Relaxed surfaces of RbY21Ni14Si14Cl14 (R-3)

Miller indices refer to the conventional cell with roughly a = 10.5 Å, c = 47.0 Å. A slab's termination, or an adsorbate's site, needn't be the most stable one. Unless it was free, the lattice is the bulk crystal's, which may come from another functional.

A (3-1-21) slab (56 Cl, 56 Ni, 4 Rb, 56 Si and 84 Y atoms), relaxed in r2SCAN+rVV10 with the first 127 atoms held:
256
Lattice="16.6607 0 0 6.7218 25.9609 0 0 0 31.0567" pbc="T T F"
Si 9.854 1.646 12.519
Si 8.437 5.351 12.528
Si 7.016 9.072 12.521
Si 5.593 12.778 12.528
Si 20.841 16.482 12.532
Si 19.422 20.186 12.52
Si 17.995 23.898 12.525
Ni 6.193 0.244 12.817
Ni 4.772 3.956 12.813
Ni 3.36 7.669 12.815
Ni 18.595 11.369 12.812
Ni 17.184 15.08 12.816
Ni 15.762 18.791 12.81
Ni 14.347 22.502 12.813
Cl 1.489 2.688 13.069
Cl 16.74 6.425 13.084
Cl 15.308 10.112 13.083
Cl 13.911 13.812 13.08
Cl 12.483 17.538 13.055
Cl 11.067 21.246 13.073
Cl 9.625 24.955 13.07
Y 12.299 0.47 13.545
Y 10.914 4.162 13.525
Y 9.461 7.876 13.521
Y 8.063 11.609 13.526
Y 5.244 19.017 13.533
Y 20.449 22.697 13.543
Y 6.651 15.302 13.553
Y 7.384 2.824 13.813
Y 5.964 6.538 13.814
Y 4.542 10.245 13.812
Y 19.784 13.953 13.816
Y 18.365 17.662 13.813
Y 16.946 21.37 13.811
Y 15.527 25.078 13.815
Y 3.886 1.487 14.105
Y 2.434 5.201 14.102
Y 17.71 8.893 14.082
Y 16.281 12.626 14.084
Y 14.826 16.307 14.093
Y 13.418 20.021 14.074
Y 12.006 23.714 14.101
Cl 13.269 2.938 14.543
Cl 6.158 21.511 14.547
Cl 21.422 25.211 14.544
Cl 11.859 6.674 14.558
Cl 10.445 10.368 14.557
Cl 9.002 14.077 14.554
Cl 7.587 17.785 14.572
Ni 9.988 1.694 14.812
Ni 8.576 5.406 14.814
Ni 7.154 9.118 14.81
Ni 5.723 12.822 14.814
Ni 4.307 16.532 14.817
Ni 19.547 20.243 14.811
Ni 18.135 23.955 14.814
Si 6.331 0.29 15.106
Si 4.911 4.012 15.099
Si 3.494 7.716 15.108
Si 18.735 11.425 15.102
Si 17.308 15.138 15.107
Si 15.889 18.841 15.095
Si 14.476 22.546 15.099
Rb 13.348 9.362 15.528
Si 9.387 3.587 15.949
Si 6.541 11.009 15.949
Si 7.96 7.3 15.955
Si 5.124 14.713 15.957
Si 20.364 18.435 15.951
Si 18.941 22.14 15.957
Si 17.528 25.845 15.962
Ni 5.728 2.192 16.24
Ni 4.312 5.903 16.243
Ni 2.88 9.607 16.247
Ni 18.12 13.318 16.243
Ni 16.708 17.031 16.245
Ni 15.282 20.731 16.242
Ni 13.871 24.442 16.246
Cl 2.448 0.939 16.485
Cl 17.693 4.648 16.503
Cl 16.251 8.356 16.5
Cl 14.836 12.05 16.499
Cl 13.427 15.787 16.514
Cl 11.995 19.475 16.513
Cl 10.598 23.175 16.51
Y 11.87 2.418 16.963
Y 10.415 6.099 16.973
Y 8.986 9.832 16.975
Y 7.601 13.524 16.955
Y 6.148 17.238 16.951
Y 21.411 20.971 16.956
Y 19.999 24.665 16.983
Y 8.33 1.063 17.243
Y 6.911 4.771 17.241
Y 5.492 8.479 17.245
Y 4.071 12.186 17.243
Y 19.312 15.9 17.244
Y 17.89 19.608 17.242
Y 16.471 23.316 17.246
Y 3.384 3.422 17.504
Y 1.972 7.116 17.531
Y 17.234 10.849 17.535
Y 15.781 14.563 17.532
Y 14.397 18.255 17.512
Y 12.968 21.988 17.513
Y 11.513 25.669 17.523
Cl 14.213 1.187 18.002
Cl 12.784 4.912 17.976
Cl 11.387 8.612 17.973
Cl 9.956 12.3 17.973
Cl 8.546 16.037 17.987
Cl 7.132 19.731 17.986
Cl 22.35 23.439 17.984
Ni 9.512 3.645 18.241
Ni 8.101 7.356 18.244
Ni 6.675 11.056 18.241
Ni 5.263 14.769 18.243
Ni 20.502 18.48 18.239
Ni 19.07 22.184 18.243
Ni 17.655 25.895 18.247
Si 5.854 2.242 18.525
Si 4.441 5.947 18.529
Si 3.019 9.652 18.535
Si 18.259 13.374 18.529
Si 16.841 17.078 18.538
Si 15.422 20.787 18.532
Si 13.995 24.5 18.537
Ni 9.56 1.548 8.148
Ni 8.157 5.256 8.15
Ni 6.74 8.948 8.149
Ni 5.335 12.664 8.143
Ni 20.565 16.374 8.143
Ni 19.113 20.073 8.146
Ni 17.689 23.786 8.148
Rb 10.293 16.697 8.887
Si 8.846 3.398 9.085
Si 7.44 7.099 9.093
Si 6.006 10.793 9.075
Si 4.606 14.514 9.071
Si 19.807 18.211 9.072
Si 18.404 21.927 9.077
Si 16.983 25.649 9.076
Cl 13.174 15.71 9.636
Cl 11.782 19.357 9.629
Cl 17.439 4.529 9.733
Cl 16.026 8.266 9.707
Cl 14.608 11.985 9.699
Cl 10.339 23.098 9.713
Cl 2.135 0.815 9.786
Y 11.292 2.215 10.133
Y 9.896 5.915 10.15
Y 8.472 9.622 10.143
Y 7.024 13.293 10.148
Y 5.582 17.043 10.146
Y 20.853 20.725 10.125
Y 19.411 24.443 10.127
Y 7.912 0.91 10.443
Y 6.495 4.618 10.448
Y 5.074 8.318 10.443
Y 3.654 12.026 10.443
Y 18.9 15.725 10.446
Y 17.473 19.448 10.446
Y 16.054 23.162 10.443
Y 2.898 3.254 10.802
Y 18.091 6.927 10.806
Y 16.692 10.641 10.785
Y 15.288 14.337 10.822
Y 13.919 18.084 10.835
Y 12.433 21.79 10.821
Y 11.051 25.474 10.803
Cl 13.752 0.988 11.043
Cl 9.463 12.158 11.025
Cl 8.079 15.854 10.992
Cl 6.633 19.529 11.007
Cl 21.879 23.275 11.039
Cl 12.302 4.701 11.056
Cl 10.882 8.425 11.08
Ni 9.003 3.448 11.346
Ni 6.163 10.866 11.342
Ni 4.757 14.58 11.342
Ni 19.981 18.277 11.341
Ni 18.572 21.99 11.342
Ni 17.152 25.703 11.341
Ni 7.587 7.157 11.352
Si 5.365 2.054 11.633
Si 3.939 5.77 11.641
Si 2.523 9.47 11.625
Si 17.769 13.174 11.63
Si 16.349 16.876 11.638
Si 14.92 20.607 11.631
Si 13.504 24.304 11.643
Rb 16.653 -0.002 12.074
Rb 10.041 18.727 18.992
Si 10.354 1.841 19.416
Si 8.927 5.546 19.425
Si 7.509 9.254 19.429
Si 6.092 12.952 19.415
Si 4.665 16.668 19.422
Si 19.907 20.384 19.414
Si 18.494 24.089 19.424
Ni 6.705 0.445 19.71
Ni 5.287 4.148 19.706
Ni 3.866 7.854 19.709
Ni 19.108 11.567 19.707
Ni 17.694 15.278 19.713
Ni 16.265 18.984 19.718
Ni 14.842 22.695 19.715
Cl 2.005 2.889 19.985
Cl 17.235 6.599 19.988
Cl 15.812 10.309 19.97
Cl 14.398 14.029 20
Cl 12.947 17.738 20.013
Cl 11.542 21.404 20.012
Cl 10.147 25.133 20.004
Y 12.858 0.672 20.266
Y 11.44 4.382 20.255
Y 10.001 8.083 20.272
Y 8.602 11.797 20.251
Y 7.134 15.468 20.255
Y 5.702 19.209 20.255
Y 21.003 22.922 20.256
Y 7.796 2.991 20.609
Y 6.374 6.692 20.615
Y 4.956 10.394 20.617
Y 20.198 14.101 20.612
Y 18.782 17.818 20.615
Y 17.363 21.536 20.613
Y 15.943 25.248 20.611
Y 4.398 1.687 20.907
Y 2.975 5.387 20.905
Y 18.215 9.094 20.908
Y 16.802 12.81 20.909
Y 15.407 16.515 20.926
Y 14.008 20.249 20.932
Y 12.553 23.961 20.926
Cl 12.082 6.76 21.344
Cl 10.667 10.461 21.344
Cl 9.257 14.196 21.315
Cl 7.895 17.903 21.269
Cl 6.429 21.569 21.323
Cl 13.477 3.04 21.385
Cl 21.618 25.279 21.393
Si 6.864 0.515 21.972
Si 5.435 4.209 21.967
Si 4.012 7.91 21.97
Si 19.255 11.617 21.967
Si 17.851 15.328 21.975
Si 16.436 19.044 21.983
Si 15.009 22.768 21.98
Ni 6.135 2.357 22.907
Ni 4.712 6.054 22.905
Ni 3.293 9.76 22.905
Ni 18.543 13.467 22.906
Ni 17.139 17.182 22.909
Ni 15.728 20.909 22.909
Ni 14.291 24.621 22.909

A (10-11) slab (56 Cl, 56 Ni, 4 Rb, 56 Si and 84 Y atoms), relaxed in r2SCAN+rVV10:
256
Lattice="16.6607 0 0 6.6259 19.9416 0 0 0 33.7603" pbc="T T F"
Cl 3.367 2.144 8.078
Y 11.849 12.825 8.155
Ni 14.408 14.27 8.167
Si 15.205 16.353 8.277
Cl 6.174 12.242 8.413
Ni 9.985 4.731 8.481
Si 11.366 6.539 8.515
Y 5.547 3.599 8.599
Si 7.792 5.344 8.632
Si 10.612 15.412 8.552
Cl 19.661 19.469 8.643
Y 14.099 7.98 8.686
Y 17.515 17.883 8.728
Cl 16.55 9.081 8.909
Y 8.256 13.881 8.852
Ni 9.119 7.1 9.07
Y 13.974 18.798 9.143
Ni 11.537 17.391 9.219
Y 10.904 9.276 9.305
Ni 13.299 10.6 9.385
Ni 9.105 1.037 9.684
Si 10.426 2.888 9.737
Cl 15.44 5.734 9.738
Si 14.197 12.655 9.688
Y 12.994 4.371 9.773
Cl 5.122 8.704 9.833
Y 16.586 14.311 9.827
Y 4.141 0.254 9.884
Y 7.315 10.3 9.941
Cl 18.974 15.877 9.873
Cl 8.389 18.828 9.95
Si 6.791 1.594 9.954
Ni 8.107 3.512 9.988
Si 9.722 11.846 10.005
Ni 10.564 13.955 10.394
Y 13.135 15.406 10.401
Ni 15.646 16.928 10.53
Cl 4.28 4.838 10.632
Ni 12.39 6.968 10.596
Y 12.146 0.716 10.932
Y 9.926 5.507 10.94
Y 6.488 6.566 10.884
Cl 14.579 2.256 11.023
Y 15.716 10.569 11.04
Cl 7.224 15.047 11.045
Si 16.377 19.085 10.973
Si 13.218 9.056 11.076
Y 9.644 16.641 11.07
Si 8.82 8.21 11.176
Cl 18.081 12.201 11.15
Si 12.136 18.118 11.299
Ni 6.371 0.24 11.723
Ni 9.619 10.288 11.669
Ni 11.458 3.306 11.824
Y 12.181 11.812 11.806
Ni 14.802 13.254 11.806
Y 8.893 1.783 12.131
Cl 3.044 1.416 12.219
Rb 0.02 0.065 12.313
Y 5.454 2.901 12.34
Si 12.376 5.41 12.342
Y 14.788 6.932 12.35
Rb 3.39 9.92 12.33
Cl 6.285 11.37 12.272
Si 15.558 15.389 12.263
Y 17.973 16.995 12.335
Cl 20.343 18.625 12.394
Cl 17.158 8.53 12.524
Y 8.675 12.98 12.489
Si 11.1 14.52 12.545
Si 7.789 4.513 12.556
Ni 8.553 6.66 12.946
Ni 11.921 16.601 12.968
Y 11.225 8.167 13.11
Ni 13.864 9.65 13.142
Y 14.522 18.07 13.102
Ni 17.112 19.622 13.109
Cl 5.376 7.668 13.431
Si 14.656 11.752 13.538
Si 11.388 1.773 13.578
Y 13.822 3.316 13.626
Y 17.096 13.345 13.636
Cl 8.612 17.711 13.59
Cl 16.188 4.89 13.736
Y 7.728 9.291 13.671
Cl 19.428 14.948 13.718
Y 11.004 19.262 13.719
Si 10.139 10.875 13.832
Si 6.795 0.858 13.902
Ni 10.964 12.974 14.246
Ni 7.596 3.002 14.26
Y 13.557 14.469 14.322
Y 10.269 4.495 14.399
Ni 12.918 6.009 14.433
Ni 16.143 15.991 14.402
Cl 4.356 4.047 14.751
Si 13.708 8.108 14.82
Si 16.988 18.09 14.832
Y 16.151 9.672 14.939
Cl 7.654 14.053 14.89
Y 19.452 19.61 14.916
Cl 15.252 1.25 15.001
Y 6.67 5.671 14.972
Cl 18.546 11.267 14.984
Y 10.001 15.642 15.008
Si 9.161 7.21 15.097
Si 12.473 17.175 15.125
Ni 10.002 9.314 15.517
Y 12.607 10.841 15.619
Ni 13.278 19.268 15.56
Y 9.302 0.862 15.651
Ni 11.968 2.366 15.697
Ni 15.235 12.352 15.673
Cl 3.349 0.437 16.125
Si 12.76 4.465 16.1
Cl 6.704 10.381 16.092
Si 16.043 14.45 16.103
Y 15.238 6.026 16.194
Y 18.513 16.004 16.195
Y 5.683 2.048 16.274
Cl 17.572 7.642 16.317
Y 9.038 11.998 16.278
Cl 20.867 17.607 16.344
Si 8.18 3.597 16.381
Si 11.518 13.552 16.385
Ni 9.02 5.69 16.801
Ni 12.326 15.652 16.813
Y 11.651 7.202 16.867
Ni 14.274 8.724 16.948
Y 14.948 17.174 16.893
Ni 17.579 18.686 16.96
Si 11.794 0.838 17.38
Cl 5.732 6.769 17.417
Si 15.082 10.825 17.375
Cl 9.028 16.734 17.443
Y 14.291 2.387 17.486
Y 17.561 12.378 17.483
Cl 16.625 3.998 17.635
Y 8.087 8.372 17.565
Y 11.362 18.351 17.566
Si 10.557 9.926 17.657
Cl 19.896 13.995 17.668
Si 13.839 19.912 17.661
Ni 8.005 2.069 18.064
Y 10.672 3.573 18.109
Ni 11.365 12.025 18.087
Y 13.992 13.535 18.142
Ni 13.322 5.108 18.201
Ni 16.598 15.062 18.243
Si 14.126 7.201 18.635
Si 17.439 17.167 18.663
Cl 4.721 3.185 18.759
Y 7.147 4.767 18.844
Y 16.599 8.734 18.752
Cl 8.053 13.11 18.776
Y 10.448 14.705 18.821
Y 19.93 18.706 18.789
Si 9.611 6.287 18.929
Cl 18.945 10.324 18.87
Si 12.891 16.268 18.941
Cl 15.617 0.388 19.009
Ni 13.682 18.368 19.328
Ni 10.457 8.386 19.359
Y 13.042 9.908 19.439
Y 16.33 19.882 19.362
Ni 12.378 1.433 19.501
Ni 15.636 11.402 19.515
Si 13.179 3.577 19.858
Si 16.46 13.501 19.928
Y 15.595 5.115 20.041
Cl 7.171 9.428 20.042
Cl 10.411 19.487 20.024
Y 6.152 1.119 20.134
Y 9.503 11.031 20.124
Y 18.871 15.086 20.089
Si 8.585 2.662 20.182
Cl 17.987 6.665 20.17
Si 11.944 12.625 20.223
Cl 21.224 16.709 20.33
Ni 12.736 14.727 20.619
Ni 9.488 4.755 20.651
Y 12.077 6.306 20.658
Y 15.375 16.21 20.65
Ni 14.679 7.776 20.792
Ni 18.047 17.716 20.814
Si 15.5 9.857 21.215
Cl 9.441 15.846 21.236
Si 18.811 19.863 21.204
Y 17.924 11.397 21.271
Y 14.519 1.534 21.421
Rb 3.293 4.37 21.448
Cl 6.256 5.752 21.366
Y 8.627 7.381 21.425
Rb 6.549 14.456 21.431
Y 11.811 17.444 21.411
Si 14.224 18.967 21.418
Cl 16.929 3.019 21.542
Si 11.041 8.988 21.497
Cl 20.315 13.007 21.489
Y 11.081 2.652 21.629
Ni 8.516 1.129 21.936
Ni 13.603 4.195 22.037
Ni 11.797 11.122 21.954
Y 14.419 12.565 21.954
Ni 16.981 14.088 22.092
Si 14.464 6.258 22.461
Cl 8.518 12.176 22.61
Si 17.78 16.167 22.584
Cl 5.394 2.179 22.737
Y 16.956 7.736 22.69
Cl 19.375 9.33 22.715
Y 10.884 13.807 22.72
Si 13.382 15.32 22.684
Y 7.828 3.719 22.828
Si 10.223 5.292 22.787
Y 16.673 18.869 22.82
Y 20.112 17.811 22.877
Cl 22.32 19.539 23.128
Ni 10.954 7.448 23.23
Ni 14.21 17.409 23.164
Y 13.465 8.971 23.36
Ni 16.036 10.422 23.366
Ni 11.866 0.923 23.772
Si 13.182 2.841 23.806
Cl 18.21 5.549 23.811
Si 16.878 12.531 23.756
Y 19.285 14.077 23.819
Y 15.833 4.181 23.877
Cl 7.625 8.5 23.888
Y 10.013 10.066 23.933
Cl 21.477 15.672 23.927
Y 6.98 0.064 23.987
Si 9.548 1.547 24.023
Cl 11.16 18.643 24.022
Ni 10.868 3.398 24.076
Si 12.402 11.722 24.073
Ni 13.301 13.777 24.375
Ni 15.063 6.985 24.542
Y 15.696 15.101 24.455
Y 12.626 5.579 24.618
Ni 17.48 17.276 24.69
Y 18.343 10.496 24.908
Cl 10.05 15.295 24.851
Y 9.084 6.494 25.032
Cl 6.938 4.908 25.117
Y 12.501 16.397 25.074
Si 18.807 19.032 25.128
Y 14.427 0.836 25.161
Si 15.987 8.965 25.209
Si 15.234 17.838 25.246
Cl 20.426 12.134 25.347
Ni 16.615 19.646 25.279
Si 11.394 8.024 25.483
Ni 12.192 10.107 25.593
Y 14.751 11.552 25.605
Cl 16.607 2.291 25.683

A (11-20) slab (42 Cl, 42 Ni, 3 Rb, 42 Si and 63 Y atoms), relaxed in r2SCAN+rVV10:
192
Lattice="16.6607 0 0 -6.6259 16.9492 0 0 0 33.9149" pbc="T T F"
Ni 6.214 10.663 8.178
Si 6.958 8.626 8.682
Cl 0.314 6.146 8.801
Ni 4.821 14.376 8.889
Si 5.497 12.353 9.413
Ni 10.083 1.079 9.602
Y 5.932 6.034 9.604
Y 9.302 7.28 9.604
Y 2.391 4.712 9.748
Cl -1.228 9.715 9.666
Si 4.853 3.333 10.095
Y 7.93 10.944 10.223
Si 4.094 16.008 10.163
Ni 8.358 4.678 10.341
Cl 11.711 6.228 10.29
Y 4.586 9.656 10.252
Cl -2.541 13.374 10.295
Y 0.946 8.237 10.416
Si 9.293 2.694 10.861
Cl 10.353 9.603 10.885
Ni 5.722 1.443 11.042
Si 3.445 6.948 10.983
Ni 7.05 8.312 10.969
Y 3.161 13.312 11.004
Y 6.541 14.617 10.979
Y -0.46 11.907 11.137
Cl -4.227 16.817 11.357
Cl 8.929 13.226 11.6
Y 8.308 0.001 11.685
Y 11.748 1.326 11.705
Ni 4.291 4.911 11.708
Si 2.026 10.572 11.663
Ni 5.657 11.959 11.654
Cl 0.969 3.629 11.755
Si 7.881 6.344 11.787
Rb 13.288 8.531 11.779
Y -1.902 15.549 11.783
Y 3.384 2.155 12.386
Y 6.857 3.573 12.448
Y 10.385 4.959 12.383
Ni 2.877 8.586 12.446
Si 0.615 14.216 12.415
Ni 4.238 15.614 12.397
Cl 7.522 16.892 12.366
Cl -0.453 7.272 12.543
Si 6.483 9.96 12.492
Ni 9.461 2.326 13.119
Cl 12.759 3.578 13.113
Si 5.851 0.846 13.215
Y 5.454 7.232 13.247
Y 8.94 8.605 13.231
Ni 1.479 12.225 13.171
Si 5.083 13.6 13.215
Y 1.973 5.853 13.296
Cl -1.843 10.918 13.278
Si 10.277 0.307 13.933
Y 7.555 12.239 13.928
Ni 0.068 15.828 13.949
Si 4.408 4.487 13.958
Ni 8.055 5.915 13.984
Cl 11.343 7.218 13.961
Y 0.587 9.54 14.026
Y 4.05 10.897 13.959
Cl -3.225 14.53 14.026
Ni 5.244 2.482 14.685
Si 8.909 3.924 14.691
Si 3.006 8.156 14.707
Ni 6.639 9.56 14.734
Cl 9.928 10.837 14.656
Y 2.637 14.544 14.69
Y 6.1 15.887 14.655
Cl 1.965 1.245 14.779
Y -0.867 13.187 14.757
Y 11.354 2.587 15.409
Si 1.597 11.822 15.44
Cl 8.517 14.516 15.409
Y 7.856 1.202 15.453
Cl 0.552 4.852 15.516
Ni 3.839 6.147 15.453
Si 7.474 7.555 15.478
Ni 5.242 13.214 15.464
Y -2.275 16.771 15.474
Cl 13.745 1.165 16.159
Y 2.932 3.47 16.229
Y 6.433 4.807 16.205
Y 9.949 6.183 16.209
Cl -0.857 8.526 16.219
Ni 2.438 9.817 16.192
Si 6.063 11.21 16.205
Si 0.175 15.437 16.219
Ni 3.82 16.852 16.184
Cl 12.306 4.789 16.922
Y 8.546 9.843 16.938
Rb 0 0 16.957
Si 5.397 2.098 16.958
Ni 9.007 3.505 16.953
Y 1.489 7.106 16.977
Y 5.017 8.475 16.957
Cl -2.272 12.16 16.993
Ni 1.028 13.444 16.962
Si 4.637 14.851 16.957
Ni 6.215 0.097 17.73
Si 9.859 1.512 17.696
Si 3.972 5.739 17.71
Ni 7.597 7.132 17.723
Cl 10.891 8.423 17.696
Y 0.086 10.766 17.706
Y 3.602 12.142 17.71
Y 7.102 13.48 17.686
Cl -3.711 15.784 17.756
Y 12.31 0.178 18.441
Si 2.561 9.394 18.437
Cl 9.483 12.097 18.399
Cl 1.518 2.433 18.506
Ni 4.792 3.736 18.451
Si 8.438 5.127 18.475
Ni 6.196 10.802 18.462
Y -1.32 14.362 18.506
Y 2.179 15.747 18.462
Cl 8.07 15.704 19.136
Y 7.398 2.405 19.225
Y 10.902 3.763 19.158
Ni 3.395 7.389 19.181
Si 7.029 8.793 19.207
Si 1.126 13.025 19.224
Ni 4.79 14.467 19.23
Y 3.935 1.062 19.26
Cl 0.107 6.112 19.259
Cl 13.26 2.419 19.889
Y 9.448 7.409 19.888
Ni 1.98 11.034 19.931
Ni 9.967 1.121 19.966
Y 2.479 4.71 19.986
Y 5.984 6.052 19.956
Cl -1.308 9.731 19.954
Si 5.626 12.462 19.957
Si -0.242 16.642 19.982
Cl 11.878 6.031 20.637
Y 8.062 11.096 20.619
Si 4.952 3.349 20.7
Ni 8.555 4.724 20.744
Y 1.095 8.344 20.684
Y 4.581 9.717 20.668
Si 4.183 16.103 20.7
Cl -2.724 13.371 20.802
Ni 0.574 14.623 20.796
Si 3.551 6.989 21.423
Cl 10.488 9.677 21.372
Cl 2.513 0.057 21.549
Ni 5.796 1.335 21.518
Si 9.42 2.733 21.5
Ni 7.158 8.363 21.469
Y -0.35 11.99 21.532
Y 3.178 13.376 21.467
Y 6.651 14.794 21.529
Y 11.936 1.4 22.131
Rb -3.254 8.418 22.136
Si 2.154 10.605 22.128
Y 8.353 -0.001 22.23
Ni 5.743 12.038 22.207
Cl 9.066 13.32 22.16
Y -1.713 15.623 22.21
Cl 1.106 3.723 22.315
Ni 4.378 4.99 22.261
Si 8.009 6.377 22.252
Cl 14.262 0.132 22.558
Y 10.494 5.042 22.778
Y 3.494 2.332 22.936
Y 6.874 3.637 22.911
Ni 2.985 8.637 22.946
Si 6.59 10.001 22.932
Ni 4.312 15.506 22.873
Cl -0.318 7.346 23.03
Si 0.742 14.255 23.054
Y 9.089 8.712 23.499
Cl 12.576 3.575 23.62
Cl -1.676 10.721 23.625
Ni 1.677 12.271 23.574
Y 2.105 6.005 23.692
Y 5.449 7.293 23.663
Si 5.941 0.942 23.752
Si 5.182 13.616 23.82
Cl 11.262 7.234 24.249
Y 7.644 12.238 24.167
Y 0.733 9.669 24.311
Y 4.103 10.916 24.311
Ni -0.048 15.871 24.312
Si 4.537 4.596 24.502
Ni 5.214 2.573 25.026
Cl 9.721 10.803 25.114
Si 3.077 8.323 25.233
Ni 3.821 6.286 25.737
